Relaxed structures from a DFT study of these cases:
- a single Pt adatom on graphene
- a 2-atom Pt cluster on graphene
- a 3-atom Pt cluster on graphene
- a 4-atom Pt cluster on graphene
- a 5-atom Pt cluster on graphene
- a 6-atom Pt cluster on graphene

They can include metastable forms and reference structures, such as a clean host or a free molecule. Learned potentials proposed many of the starting structures, and made any amorphous part.

A slab (C50Pt4, net moment 2 μB), relaxed in rev-vdW-DF2:
54
Lattice="12.3195 0 0 6.1598 10.669 0 0 0 18.5679" pbc="T T F"
C 0 0 1.937
C 11.088 0.711 1.937
C 7.391 0.007 1.969
C 9.855 0.004 1.951
C 1.233 0.708 1.952
C 3.697 0.704 1.971
C 6.158 0.713 1.964
C 8.621 0.715 1.956
C 1.23 2.124 1.996
C 3.697 2.125 2.012
C 6.157 2.135 1.969
C 8.62 2.136 1.951
C 11.084 2.133 1.951
C 4.927 2.84 2.003
C 7.389 2.847 1.962
C 9.851 2.845 1.956
C 12.312 2.838 1.996
C 4.932 4.265 2.033
C 7.39 4.27 1.97
C 9.849 4.265 1.97
C 6.164 4.982 2.002
C 8.622 4.98 1.964
C 11.079 4.976 2.009
C 6.168 6.404 2.012
C 8.625 6.401 1.964
C 11.083 6.398 1.999
C 7.398 7.115 1.971
C 9.857 7.111 1.968
C 12.315 7.115 2.028
C 4.935 8.542 1.995
C 7.396 8.535 1.957
C 9.858 8.534 1.96
C 12.32 8.541 1.999
C 6.163 9.248 1.952
C 8.628 9.244 1.952
C 11.091 9.246 1.968
C 13.55 9.255 2.009
C 16.018 9.256 1.995
C 8.626 10.665 1.957
C 11.089 10.668 1.964
C 2.464 2.822 2.069
C 12.3 4.256 2.067
C 3.716 4.967 2.126
C 13.531 6.413 2.122
C 4.947 7.124 2.068
C 14.784 8.558 2.066
C 2.473 4.25 2.206
C 13.53 4.979 2.205
C 3.716 6.402 2.205
C 14.773 7.131 2.203
Pt 14.143 4.593 4.309
Pt 15.413 6.793 4.308
Pt 3.536 5.073 6.225
Pt 13.674 6.332 6.205

A slab (C50Pt5, net moment 2 μB), relaxed in r2SCAN+rVV10:
55
Lattice="12.2745 0 0 6.1372 10.63 0 0 0 18.5" pbc="T T F"
C 0 -0.001 1.92
C 9.819 0.001 1.939
C 1.226 0.706 1.946
C 11.046 0.709 1.925
C 11.042 2.125 1.946
C 3.688 6.386 1.927
C 6.14 6.382 1.93
C 4.914 7.091 1.909
C 7.369 7.088 1.947
C 4.911 8.508 1.907
C 7.366 8.502 1.938
C 6.139 9.213 1.915
C 15.959 9.215 1.923
C 7.364 0.002 2.01
C 8.592 0.71 1.984
C 8.59 2.125 1.999
C 13.492 2.12 1.963
C 2.437 2.822 2.039
C 7.367 2.834 2.039
C 9.817 2.834 1.98
C 12.265 2.835 1.968
C 9.816 4.249 2.004
C 4.917 4.274 2.008
C 7.367 4.253 2.007
C 3.703 4.979 1.974
C 6.143 4.969 1.972
C 8.591 4.959 1.998
C 11.044 4.957 2.037
C 8.592 6.377 1.987
C 11.046 6.376 2.05
C 9.823 7.082 2.016
C 12.278 7.089 2.042
C 14.728 7.093 1.963
C 9.82 8.501 2.006
C 12.276 8.505 2.018
C 14.728 8.507 1.951
C 8.594 9.206 1.971
C 11.048 9.209 2.022
C 13.502 9.214 1.994
C 8.592 10.622 1.983
C 11.045 10.622 2.046
C 3.682 0.685 2.052
C 6.14 0.709 2.06
C 3.67 2.112 2.134
C 6.146 2.121 2.101
C 12.259 4.243 2.052
C 2.463 4.254 2.105
C 13.503 6.394 2.052
C 4.915 2.846 2.177
C 13.494 4.965 2.164
Pt 4.044 2.648 4.231
Pt 14.374 4.37 4.228
Pt 12.891 5.811 5.661
Pt 4.067 2.859 6.669
Pt 14.478 4.345 6.709

A slab (C50Pt5), relaxed in r2SCAN+rVV10:
55
Lattice="12.2745 0 0 6.1372 10.63 0 0 0 18.5" pbc="T T F"
C 3.682 6.374 1.71
C 4.896 7.095 1.736
C 14.743 7.094 1.736
C 14.743 8.496 1.736
C 17.171 8.496 1.736
C 15.957 9.216 1.709
C 9.82 0.003 1.885
C 3.682 4.957 1.885
C 2.455 0.001 2.045
C 4.909 0.001 2.045
C 3.682 0.706 2.045
C 8.598 0.71 1.995
C 11.041 0.71 1.994
C 3.683 2.125 2.039
C 8.595 2.129 2.041
C 11.045 2.129 2.04
C 2.457 2.832 2.041
C 4.907 2.832 2.042
C 9.82 2.836 2.039
C 2.461 4.25 1.994
C 4.904 4.25 1.995
C 9.819 4.255 2.045
C 8.592 4.959 2.045
C 11.046 4.959 2.045
C 8.593 6.379 2.005
C 11.046 6.379 2.005
C 7.383 7.094 2.001
C 9.819 7.089 1.988
C 12.257 7.094 2.001
C 7.383 8.497 2
C 9.82 8.502 1.987
C 12.257 8.497 2.001
C 8.593 9.212 2.005
C 11.046 9.212 2.005
C 7.37 0.007 2.079
C 12.269 0.007 2.076
C 1.227 0.709 2.079
C 6.137 0.709 2.08
C 1.228 2.127 2.074
C 6.137 2.127 2.075
C 7.365 2.834 2.075
C 12.274 2.834 2.074
C 7.365 4.252 2.08
C 12.275 4.252 2.079
C 6.132 4.954 2.079
C 13.507 4.954 2.077
C 6.116 6.396 2.113
C 13.523 6.395 2.112
C 6.116 9.195 2.111
C 13.523 9.195 2.113
Pt 5.864 6.548 4.282
Pt 13.777 6.551 4.288
Pt 5.863 9.04 4.287
Pt 13.776 9.043 4.282
Pt 15.957 7.795 4.633

A slab (C50Pt5, net moment 2 μB), relaxed in r2SCAN+rVV10:
55
Lattice="12.2745 0 0 6.1372 10.63 0 0 0 18.5" pbc="T T F"
C 2.454 0 1.946
C 7.367 0.003 1.931
C 9.82 0 1.949
C 3.682 0.707 1.939
C 6.138 0.708 1.928
C 8.592 0.709 1.944
C 3.684 2.124 1.942
C 6.138 2.123 1.925
C 4.911 2.833 1.93
C 7.364 2.832 1.94
C 4.913 4.249 1.93
C 7.362 4.25 1.942
C 6.136 4.96 1.927
C 6.135 6.377 1.936
C 4.907 7.085 1.939
C 4.909 8.505 1.939
C 14.732 8.509 1.949
C 6.135 9.212 1.946
C 13.506 9.217 1.948
C 15.959 9.216 1.937
C 11.047 10.628 1.938
C 0 -0.001 1.965
C 1.227 0.707 1.966
C 11.048 0.707 1.981
C 1.227 2.12 2.022
C 8.591 2.126 1.966
C 2.46 2.833 1.995
C 9.814 2.833 2.042
C 2.474 4.243 2.044
C 3.687 4.958 1.966
C 8.584 4.955 2.002
C 3.685 6.378 1.964
C 8.585 6.38 2.013
C 7.36 7.087 1.96
C 14.733 7.093 1.986
C 7.362 8.505 1.954
C 9.815 8.511 1.994
C 12.28 8.51 1.985
C 8.588 9.215 1.957
C 11.047 9.215 1.972
C 11.049 2.12 2.054
C 12.276 2.81 2.126
C 9.797 4.241 2.096
C 13.51 6.4 2.083
C 9.803 7.099 2.066
C 12.293 7.103 2.075
C 13.523 4.965 2.231
C 11.045 6.397 2.203
C 12.285 4.23 2.328
C 11.018 4.962 2.301
Pt 13.02 4.596 4.346
Pt 10.839 5.837 4.301
Pt 2.601 3.65 5.782
Pt 12.94 4.61 6.828
Pt 10.825 5.712 6.771

A slab (C50Pt5), relaxed in r2SCAN+rVV10:
55
Lattice="12.2745 0 0 6.1372 10.63 0 0 0 18.5" pbc="T T F"
C 6.146 2.126 1.941
C 4.918 2.84 1.892
C 7.367 2.834 1.932
C 4.912 4.257 1.867
C 7.365 4.252 1.909
C 3.684 4.97 1.905
C 6.137 4.961 1.87
C 6.136 6.379 1.871
C 8.59 6.377 1.947
C 15.957 6.386 1.911
C 4.91 7.09 1.88
C 7.363 7.083 1.892
C 7.362 8.499 1.886
C 17.181 8.504 1.897
C 6.135 9.21 1.892
C 8.588 9.202 1.921
C 15.956 9.214 1.94
C 6.134 10.621 1.947
C 8.579 10.609 1.95
C 7.368 0.002 2.031
C 9.819 0.001 1.968
C 1.223 0.681 1.977
C 8.594 0.709 1.99
C 11.042 0.708 1.997
C 3.702 2.141 1.958
C 8.592 2.125 1.981
C 9.816 2.83 2.044
C 14.734 4.279 2.001
C 8.59 4.96 1.967
C 13.506 6.386 2.038
C 9.816 7.085 2
C 14.731 7.092 1.971
C 9.82 8.497 1.997
C 14.729 8.509 1.981
C 13.503 9.214 2.042
C 3.679 0.706 2.096
C 6.151 0.716 2.053
C 11.028 2.114 2.1
C 2.47 2.847 2.068
C 9.815 4.254 2.06
C 11.033 4.971 2.132
C 13.514 4.977 2.086
C 11.043 6.382 2.073
C 12.273 7.087 2.071
C 12.275 8.5 2.075
C 11.046 9.198 2.093
C 1.241 2.099 2.186
C 12.272 4.272 2.243
C 11.058 10.624 2.156
C 12.257 2.829 2.312
Pt 4.029 0.568 4.234
Pt 2.169 2.241 4.185
Pt 12.306 3.51 4.363
Pt 12.999 2.015 6.279
Pt 3.27 1.671 6.377

A slab (C50Pt5), relaxed in PBEsol:
55
Lattice="12.294 0 0 6.147 10.6469 0 0 0 18.5294" pbc="T T F"
C 3.688 6.382 1.67
C 4.903 7.105 1.695
C 14.767 7.105 1.695
C 14.767 8.511 1.696
C 17.197 8.511 1.696
C 15.982 9.234 1.671
C 9.835 0.006 1.872
C 3.688 4.963 1.871
C 8.614 0.711 2.005
C 11.056 0.711 2.005
C 2.467 4.257 2.005
C 4.909 4.257 2.005
C 8.607 6.388 2.006
C 11.064 6.388 2.006
C 7.395 7.104 1.998
C 9.835 7.101 1.988
C 12.275 7.104 1.998
C 7.395 8.512 1.998
C 9.835 8.515 1.988
C 12.275 8.512 1.998
C 8.607 9.227 2.007
C 11.064 9.227 2.006
C 2.459 0.004 2.053
C 4.917 0.004 2.053
C 7.384 0.004 2.104
C 12.287 0.004 2.103
C 1.23 0.71 2.102
C 3.688 0.708 2.055
C 6.146 0.71 2.102
C 1.231 2.13 2.099
C 3.688 2.129 2.055
C 6.146 2.13 2.1
C 8.608 2.132 2.06
C 11.062 2.132 2.06
C 2.461 2.837 2.06
C 4.915 2.837 2.06
C 7.378 2.839 2.099
C 9.835 2.84 2.055
C 12.293 2.839 2.099
C 7.378 4.259 2.102
C 9.835 4.261 2.054
C 12.293 4.259 2.102
C 6.139 4.964 2.103
C 8.606 4.965 2.053
C 11.064 4.965 2.053
C 13.531 4.964 2.103
C 6.122 6.409 2.098
C 13.548 6.409 2.098
C 6.122 9.207 2.099
C 13.548 9.206 2.099
Pt 5.851 6.553 4.214
Pt 13.819 6.554 4.215
Pt 5.851 9.058 4.216
Pt 13.819 9.06 4.215
Pt 15.982 7.806 4.545

A slab (C50Pt5, net moment 0.2 μB), relaxed in rev-vdW-DF2:
55
Lattice="12.3195 0 0 6.1598 10.669 0 0 0 18.5679" pbc="T T F"
C 3.696 6.397 1.706
C 4.914 7.12 1.736
C 14.798 7.119 1.737
C 14.797 8.528 1.737
C 17.233 8.529 1.736
C 16.015 9.251 1.706
C 9.856 0.005 1.884
C 3.696 4.973 1.885
C 8.631 0.713 2.001
C 11.08 0.713 2
C 3.696 2.133 2.048
C 8.626 2.137 2.05
C 11.085 2.137 2.049
C 2.466 2.842 2.049
C 9.856 2.846 2.047
C 2.472 4.266 2.001
C 4.92 4.266 2.002
C 8.624 6.403 2.015
C 11.088 6.403 2.015
C 7.408 7.119 2.01
C 9.856 7.115 1.999
C 12.303 7.119 2.011
C 7.408 8.53 2.01
C 9.856 8.532 1.999
C 12.303 8.53 2.011
C 8.624 9.245 2.014
C 11.088 9.245 2.015
C 2.464 0.002 2.052
C 4.928 0.003 2.053
C 7.398 0.006 2.092
C 12.313 0.006 2.09
C 1.233 0.711 2.089
C 3.696 0.708 2.053
C 6.159 0.711 2.091
C 1.233 2.135 2.083
C 6.159 2.135 2.085
C 4.925 2.842 2.05
C 7.393 2.844 2.085
C 12.319 2.845 2.083
C 7.393 4.268 2.091
C 9.856 4.271 2.053
C 12.319 4.268 2.09
C 6.154 4.973 2.092
C 8.624 4.976 2.053
C 11.087 4.977 2.053
C 13.558 4.973 2.091
C 6.137 6.419 2.116
C 13.574 6.418 2.116
C 6.137 9.23 2.116
C 13.574 9.23 2.117
Pt 5.882 6.561 4.293
Pt 13.831 6.564 4.297
Pt 5.881 9.084 4.297
Pt 13.829 9.087 4.294
Pt 16.016 7.824 4.639

A slab (C50Pt5, net moment 1.9 μB), relaxed in PBEsol:
55
Lattice="12.294 0 0 6.147 10.6469 0 0 0 18.5294" pbc="T T F"
C 2.458 0 1.939
C 7.379 0.004 1.917
C 9.836 0.001 1.938
C 3.687 0.708 1.929
C 6.148 0.709 1.912
C 8.607 0.71 1.931
C 3.689 2.127 1.94
C 6.147 2.127 1.909
C 4.918 2.837 1.921
C 7.375 2.836 1.928
C 4.92 4.255 1.926
C 7.373 4.255 1.935
C 6.145 4.967 1.918
C 6.145 6.386 1.93
C 4.915 7.097 1.932
C 4.918 8.518 1.929
C 7.374 8.517 1.949
C 14.755 8.523 1.943
C 6.146 9.226 1.936
C 13.528 9.232 1.94
C 15.985 9.23 1.925
C 11.065 10.646 1.925
C 1.228 0.708 1.965
C 11.066 0.71 1.977
C 1.229 2.122 2.038
C 8.605 2.129 1.959
C 2.464 2.836 2.013
C 9.829 2.838 2.05
C 3.693 4.966 1.978
C 8.596 4.962 2.01
C 3.691 6.389 1.968
C 8.599 6.389 2.022
C 7.373 7.097 1.958
C 14.756 7.105 1.994
C 9.831 8.524 1.998
C 12.3 8.524 1.986
C 8.602 9.23 1.954
C 11.065 9.23 1.967
C 6.147 10.645 1.959
C 11.067 2.124 2.065
C 2.478 4.25 2.076
C 9.812 4.247 2.117
C 13.532 6.41 2.107
C 9.819 7.11 2.085
C 12.313 7.116 2.093
C 12.296 2.815 2.155
C 11.064 6.409 2.227
C 11.033 4.969 2.341
C 13.546 4.976 2.272
C 12.304 4.236 2.376
Pt 10.835 5.868 4.298
Pt 13.028 4.625 4.364
Pt 2.548 3.711 5.871
Pt 12.867 4.683 6.826
Pt 10.751 5.792 6.752

A slab (C50Pt5, net moment 1.9 μB), relaxed in rev-vdW-DF2:
55
Lattice="12.3195 0 0 6.1598 10.669 0 0 0 18.5679" pbc="T T F"
C 2.464 0.001 1.949
C 7.393 0.003 1.939
C 3.696 0.71 1.941
C 6.16 0.711 1.934
C 3.698 2.132 1.943
C 6.161 2.131 1.93
C 4.929 2.843 1.932
C 7.391 2.843 1.947
C 4.931 4.265 1.933
C 7.39 4.265 1.948
C 6.159 4.978 1.931
C 6.158 6.4 1.942
C 4.925 7.112 1.945
C 4.927 8.536 1.946
C 16.017 9.249 1.945
C 11.087 10.667 1.943
C 0 -0.001 1.972
C 9.856 0 1.958
C 1.231 0.71 1.97
C 8.623 0.711 1.953
C 11.088 0.709 1.99
C 1.232 2.128 2.025
C 8.622 2.133 1.976
C 2.469 2.843 1.996
C 2.482 4.259 2.049
C 3.701 4.976 1.97
C 8.616 4.974 2.01
C 3.698 6.401 1.97
C 8.616 6.403 2.02
C 7.387 7.114 1.965
C 14.787 7.119 1.993
C 7.389 8.536 1.961
C 9.851 8.542 2.001
C 12.325 8.541 1.993
C 14.785 8.54 1.957
C 6.157 9.246 1.953
C 8.62 9.249 1.963
C 11.087 9.249 1.978
C 13.555 9.25 1.956
C 11.09 2.127 2.066
C 9.85 2.843 2.054
C 12.322 2.821 2.136
C 9.834 4.256 2.111
C 13.559 6.422 2.09
C 9.84 7.124 2.077
C 12.338 7.128 2.085
C 13.572 4.984 2.238
C 11.086 6.421 2.217
C 12.33 4.245 2.344
C 11.059 4.98 2.32
Pt 10.871 5.867 4.329
Pt 13.08 4.612 4.366
Pt 2.628 3.655 5.817
Pt 12.977 4.634 6.848
Pt 10.838 5.761 6.808

A slab (C50Pt6), relaxed in r2SCAN+rVV10:
56
Lattice="12.2745 0 0 6.1372 10.63 0 0 0 18.5" pbc="T T F"
C 3.683 2.143 1.808
C 2.456 2.835 1.769
C 4.894 2.843 1.809
C 2.47 4.244 1.808
C 4.909 4.252 1.77
C 3.681 4.943 1.809
C 13.498 2.124 1.884
C 6.141 4.963 1.885
C 9.819 -0.001 2.018
C 12.27 0 1.99
C 1.223 0.712 1.961
C 8.596 0.709 2.036
C 11.046 0.709 1.991
C 8.594 2.127 2.04
C 11.045 2.124 1.99
C 9.821 2.834 2.02
C 12.275 2.829 1.962
C 7.364 4.258 1.962
C 9.818 4.253 2.019
C 8.594 4.963 1.99
C 11.045 4.96 2.039
C 6.142 6.375 1.962
C 8.592 6.378 1.99
C 11.043 6.378 2.034
C 7.368 7.087 1.99
C 9.82 7.087 2.017
C 12.27 7.089 2.047
C 4.912 8.506 2.04
C 7.364 8.503 2.019
C 9.817 8.5 2.034
C 12.275 8.505 2.043
C 14.73 8.509 2.048
C 6.138 9.215 2.02
C 8.59 9.211 2.039
C 11.046 9.207 2.047
C 13.501 9.211 2.043
C 15.96 9.216 2.036
C 13.507 10.628 2.048
C 3.681 0.727 2.132
C 6.144 0.692 2.063
C 6.122 2.136 2.132
C 7.373 2.843 2.051
C 12.266 4.244 2.05
C 13.518 4.95 2.131
C 3.684 6.359 2.132
C 13.496 6.395 2.063
C 4.921 7.09 2.051
C 14.718 7.1 2.063
C 8.58 10.627 2.05
C 11.059 10.617 2.063
Pt 3.777 0.856 4.31
Pt 5.959 2.116 4.312
Pt 13.676 4.968 4.31
Pt 15.859 6.228 4.312
Pt 2.646 2.945 5.018
Pt 4.713 4.138 5.021

A slab (C50Pt6, net moment 2 μB), relaxed in r2SCAN+rVV10:
56
Lattice="12.2745 0 0 6.1372 10.63 0 0 0 18.5" pbc="T T F"
C 3.681 4.973 1.944
C 13.5 4.967 1.929
C 11.046 6.377 1.927
C 13.499 6.38 1.899
C 15.957 6.384 1.91
C 4.913 7.089 1.92
C 9.819 7.084 1.933
C 12.272 7.085 1.895
C 14.729 7.092 1.901
C 4.915 8.503 1.936
C 7.367 8.502 1.937
C 9.817 8.498 1.918
C 12.271 8.499 1.897
C 14.73 8.502 1.93
C 6.142 9.213 1.949
C 8.593 9.208 1.937
C 11.046 9.205 1.911
C 13.499 9.207 1.932
C 0.006 -0.001 1.977
C 1.23 0.71 1.981
C 3.68 0.692 2.012
C 6.136 0.686 2.03
C 11.056 0.708 2.025
C 11.054 2.131 2.024
C 13.495 2.127 1.992
C 2.438 2.846 2.027
C 12.275 2.84 1.979
C 4.904 4.271 2.023
C 9.825 4.253 2.047
C 12.274 4.255 1.957
C 14.724 4.26 1.965
C 6.138 4.969 2.019
C 11.048 4.962 1.968
C 6.137 6.381 1.951
C 8.59 6.376 1.975
C 7.366 7.087 1.952
C 15.964 9.209 1.966
C 8.593 10.624 1.968
C 11.043 10.618 1.962
C 13.49 10.614 2.021
C 3.665 2.12 2.117
C 9.841 2.846 2.103
C 7.363 4.269 2.126
C 8.59 4.963 2.057
C 15.974 10.618 2.051
C 8.596 0.691 2.182
C 6.135 2.112 2.201
C 4.889 2.855 2.159
C 8.62 2.125 2.285
C 7.359 2.85 2.292
Pt 8.802 1.237 4.32
Pt 6.526 2.231 4.343
Pt 4.05 2.589 4.289
Pt 4.189 2.774 6.738
Pt 8.753 1.261 6.782
Pt 6.465 2.003 6.761

A slab (C50Pt6, net moment 6 μB), relaxed in r2SCAN+rVV10:
56
Lattice="12.2745 0 0 6.1372 10.63 0 0 0 18.5" pbc="T T F"
C 4.91 4.26 1.828
C 3.683 4.961 1.818
C 6.136 4.961 1.817
C 3.689 6.374 1.828
C 6.129 6.373 1.825
C 4.91 7.086 1.817
C 2.454 4.251 1.92
C 7.366 4.251 1.919
C 4.91 8.505 1.919
C 9.821 0.002 2.012
C 12.273 0.002 2.009
C 1.226 0.709 2.033
C 8.593 0.709 2.037
C 11.047 0.71 2.004
C 3.675 2.124 2.027
C 6.144 2.124 2.033
C 8.594 2.127 2.012
C 11.047 2.126 2.007
C 13.5 2.126 2.009
C 2.45 2.837 1.98
C 4.909 2.843 2.021
C 7.37 2.837 1.984
C 9.821 2.834 2.004
C 12.273 2.834 2.002
C 9.82 4.25 2.009
C 12.274 4.25 2.008
C 8.592 4.955 1.98
C 11.047 4.959 2.032
C 13.502 4.955 1.98
C 8.597 6.373 2.029
C 13.497 6.373 2.027
C 7.357 7.082 2.021
C 14.736 7.082 2.02
C 7.363 8.511 2.029
C 14.732 8.51 2.033
C 6.133 9.216 1.98
C 15.962 9.216 1.984
C 2.453 0.001 2.063
C 4.91 -0.001 2.091
C 7.367 0.001 2.068
C 3.681 0.708 2.072
C 6.139 0.708 2.076
C 11.047 6.376 2.063
C 9.821 7.086 2.071
C 12.273 7.086 2.071
C 9.82 8.505 2.089
C 12.274 8.504 2.091
C 8.593 9.215 2.072
C 11.047 9.213 2.099
C 13.502 9.214 2.076
Pt 4.943 3.007 4.434
Pt 7.243 7.016 4.408
Pt 14.894 7.03 4.437
Pt 3.66 4.948 5.331
Pt 6.224 4.944 5.355
Pt 4.939 7.17 5.353

A slab (C50Pt6, net moment 2 μB), relaxed in r2SCAN+rVV10:
56
Lattice="12.2745 0 0 6.1372 10.63 0 0 0 18.5" pbc="T T F"
C 2.454 -0.001 1.919
C 1.228 0.707 1.912
C 1.226 2.124 1.908
C 12.276 2.836 1.908
C 12.274 4.254 1.912
C 11.048 4.962 1.92
C 13.498 4.964 1.933
C 8.594 6.38 1.935
C 11.047 6.379 1.907
C 13.499 6.38 1.934
C 7.368 7.088 1.934
C 9.821 7.089 1.906
C 12.271 7.086 1.914
C 7.367 8.505 1.913
C 9.819 8.503 1.906
C 12.271 8.502 1.935
C 6.14 9.21 1.934
C 8.592 9.212 1.906
C 11.046 9.211 1.935
C 6.141 10.626 1.933
C 3.676 0.707 1.98
C 11.055 0.706 1.986
C 3.661 2.118 2.038
C 11.056 2.13 1.959
C 2.446 2.831 1.958
C 9.841 2.843 2.039
C 9.826 4.254 1.98
C 14.721 4.254 1.986
C 3.665 4.973 2.049
C 8.594 4.967 2
C 6.142 6.383 1.975
C 15.952 6.385 1.992
C 4.91 7.087 1.972
C 14.726 7.091 1.958
C 4.913 8.499 1.957
C 14.729 8.504 1.972
C 13.497 9.208 1.976
C 15.961 9.205 1.993
C 11.044 10.624 2
C 15.974 10.618 2.05
C 6.132 0.684 2.101
C 7.37 4.276 2.1
C 6.152 4.976 2.067
C 13.487 10.615 2.069
C 8.597 0.691 2.177
C 8.628 2.124 2.244
C 4.874 2.837 2.243
C 4.905 4.269 2.175
C 6.133 2.107 2.301
C 7.368 2.853 2.301
Pt 8.863 1.172 4.322
Pt 4.638 3.793 4.321
Pt 6.75 2.482 4.367
Pt 8.836 1.284 6.781
Pt 6.75 2.483 6.796
Pt 4.665 3.683 6.78

A slab (C50Pt6, net moment 2 μB), relaxed in r2SCAN+rVV10:
56
Lattice="12.2745 0 0 6.1372 10.63 0 0 0 18.5" pbc="T T F"
C 12.272 -0.001 1.933
C 6.14 6.381 1.925
C 8.594 6.379 1.944
C 4.911 7.091 1.926
C 7.368 7.089 1.92
C 7.366 8.504 1.916
C 17.184 8.508 1.92
C 6.137 9.214 1.916
C 8.593 9.21 1.934
C 15.957 9.214 1.945
C 9.818 0.001 1.962
C 1.226 0.707 1.951
C 3.678 0.703 1.993
C 8.592 0.708 2.006
C 11.046 0.708 1.953
C 1.225 2.119 1.993
C 8.596 2.126 2.026
C 11.046 2.125 1.976
C 9.821 2.835 1.997
C 12.269 2.831 2.001
C 4.913 4.272 2.037
C 7.37 4.258 1.996
C 9.818 4.25 1.992
C 3.698 4.974 2.037
C 6.141 4.971 1.97
C 8.592 4.962 1.969
C 11.043 4.958 2.014
C 3.689 6.386 1.971
C 11.047 6.378 2.006
C 9.822 7.086 1.963
C 12.273 7.09 2.028
C 14.732 7.094 1.998
C 9.82 8.503 1.954
C 12.275 8.505 2
C 14.731 8.505 1.971
C 11.046 9.211 1.979
C 13.501 9.21 1.994
C 8.591 10.628 1.952
C 11.047 10.624 2.002
C 13.502 10.625 2.015
C 6.137 0.689 2.058
C 3.667 2.113 2.057
C 2.451 2.814 2.057
C 7.378 2.843 2.068
C 12.258 4.242 2.056
C 13.502 6.394 2.071
C 6.144 2.118 2.153
C 4.901 2.841 2.168
C 2.465 4.248 2.168
C 13.491 4.963 2.154
Pt 5.648 2.591 4.226
Pt 14.154 4.773 4.225
Pt 3.51 3.245 5.355
Pt 5.58 2.644 6.715
Pt 14.235 4.744 6.714
Pt 4.426 4.824 7.103

A slab (C50Pt6), relaxed in PBEsol:
56
Lattice="12.294 0 0 6.147 10.6469 0 0 0 18.5294" pbc="T T F"
C 3.698 4.967 1.613
C 4.92 4.271 1.684
C 3.695 6.389 1.71
C 2.464 4.247 1.775
C 6.157 4.958 1.822
C 4.91 7.111 1.829
C 2.449 2.842 1.906
C 4.92 2.856 1.945
C 7.386 4.253 1.937
C 6.147 6.389 1.908
C 17.209 8.529 1.936
C 9.833 0.005 2.022
C 12.292 0.006 2.018
C 1.228 0.714 2.032
C 11.062 0.713 2.009
C 8.607 2.13 2.046
C 11.062 2.129 2.012
C 13.52 2.13 1.98
C 7.384 2.841 2.023
C 9.836 2.838 2.026
C 12.289 2.837 1.996
C 12.286 4.249 2.034
C 9.838 4.256 2.037
C 8.612 4.967 2.012
C 13.529 4.955 1.982
C 13.515 6.391 2.041
C 14.765 7.096 1.958
C 14.755 8.526 2.02
C 6.147 9.235 2.007
C 15.979 9.234 1.984
C 2.46 0 2.076
C 3.687 0.696 2.089
C 6.146 0.701 2.107
C 8.605 0.711 2.061
C 3.682 2.127 2.053
C 6.149 2.129 2.087
C 11.066 4.965 2.066
C 8.613 6.382 2.086
C 11.062 6.387 2.098
C 7.378 7.1 2.108
C 9.833 7.095 2.117
C 12.278 7.104 2.099
C 7.376 8.528 2.081
C 9.834 8.515 2.127
C 12.291 8.515 2.103
C 8.603 9.226 2.106
C 11.061 9.223 2.116
C 13.525 9.224 2.08
C 11.064 10.638 2.102
C 13.521 10.645 2.091
Pt 14.578 5.824 3.865
Pt 4.606 2.899 4.003
Pt 5.937 6.249 3.996
Pt 3.004 4.096 5.556
Pt 3.981 6.478 5.612
Pt 5.566 4.444 5.776

A slab (C50Pt6, net moment 5.3 μB), relaxed in rev-vdW-DF2:
56
Lattice="12.3195 0 0 6.1598 10.669 0 0 0 18.5679" pbc="T T F"
C 3.697 4.979 1.833
C 6.159 4.979 1.831
C 6.15 6.396 1.846
C 4.928 7.111 1.83
C 2.462 4.266 1.929
C 4.928 4.278 1.851
C 7.393 4.267 1.926
C 3.705 6.396 1.85
C 4.928 8.537 1.925
C 9.857 0.002 2.009
C 12.318 0.002 2.007
C 1.231 0.712 2.033
C 8.625 0.712 2.035
C 11.088 0.713 1.998
C 3.688 2.132 2.046
C 8.626 2.134 2.009
C 11.088 2.134 2
C 13.549 2.134 2.008
C 2.459 2.847 1.987
C 7.397 2.847 1.987
C 9.857 2.844 1.998
C 12.318 2.844 1.999
C 9.857 4.265 2.007
C 12.319 4.266 2.007
C 8.624 4.973 1.984
C 11.088 4.978 2.031
C 13.551 4.973 1.986
C 8.63 6.396 2.046
C 13.546 6.396 2.044
C 7.39 8.544 2.045
C 14.785 8.543 2.048
C 16.02 9.25 1.986
C 6.155 9.25 1.984
C 2.462 0.001 2.064
C 4.928 -0.001 2.092
C 7.393 0.001 2.067
C 3.695 0.711 2.076
C 6.161 0.71 2.079
C 6.167 2.132 2.05
C 4.927 2.855 2.064
C 11.088 6.4 2.063
C 7.382 7.108 2.062
C 9.857 7.112 2.075
C 12.318 7.112 2.074
C 14.792 7.108 2.061
C 9.856 8.536 2.09
C 12.319 8.536 2.091
C 8.624 9.248 2.075
C 11.088 9.246 2.098
C 13.551 9.248 2.078
Pt 4.973 3.016 4.404
Pt 7.281 7.035 4.383
Pt 14.968 7.05 4.4
Pt 3.646 4.942 5.331
Pt 6.263 4.952 5.362
Pt 4.966 7.232 5.357

A slab (C50Pt6, net moment 2 μB), relaxed in PBEsol:
56
Lattice="12.294 0 0 6.147 10.6469 0 0 0 18.5294" pbc="T T F"
C 2.457 -0.001 1.907
C 1.229 0.708 1.905
C 1.228 2.128 1.906
C 12.296 2.841 1.906
C 12.294 4.261 1.906
C 11.066 4.97 1.908
C 13.52 4.972 1.934
C 8.607 6.39 1.92
C 11.065 6.389 1.889
C 13.521 6.389 1.93
C 7.38 7.1 1.922
C 9.836 7.099 1.886
C 12.292 7.097 1.9
C 7.378 8.519 1.9
C 9.834 8.516 1.886
C 12.291 8.515 1.923
C 6.149 9.226 1.929
C 8.605 9.226 1.889
C 11.063 9.226 1.92
C 6.15 10.644 1.933
C 3.682 0.708 1.976
C 11.072 0.708 2
C 11.074 2.134 1.967
C 2.449 2.835 1.967
C 9.842 4.261 1.976
C 14.745 4.261 1.999
C 8.609 4.975 1.994
C 6.152 6.394 1.974
C 15.978 6.396 2.003
C 4.918 7.099 1.974
C 14.749 7.103 1.96
C 4.921 8.513 1.96
C 14.752 8.517 1.975
C 13.518 9.222 1.975
C 15.986 9.22 2.003
C 11.062 10.64 1.994
C 6.141 0.685 2.113
C 3.665 2.12 2.051
C 9.858 2.849 2.052
C 7.383 4.284 2.112
C 3.671 4.981 2.073
C 6.163 4.986 2.08
C 13.507 10.63 2.081
C 15.999 10.634 2.074
C 8.608 0.69 2.205
C 4.915 4.278 2.204
C 6.143 2.108 2.331
C 8.644 2.129 2.279
C 4.879 2.84 2.278
C 7.381 2.861 2.331
Pt 8.865 1.175 4.314
Pt 4.658 3.796 4.313
Pt 6.761 2.485 4.371
Pt 8.837 1.268 6.769
Pt 6.761 2.486 6.796
Pt 4.685 3.706 6.768
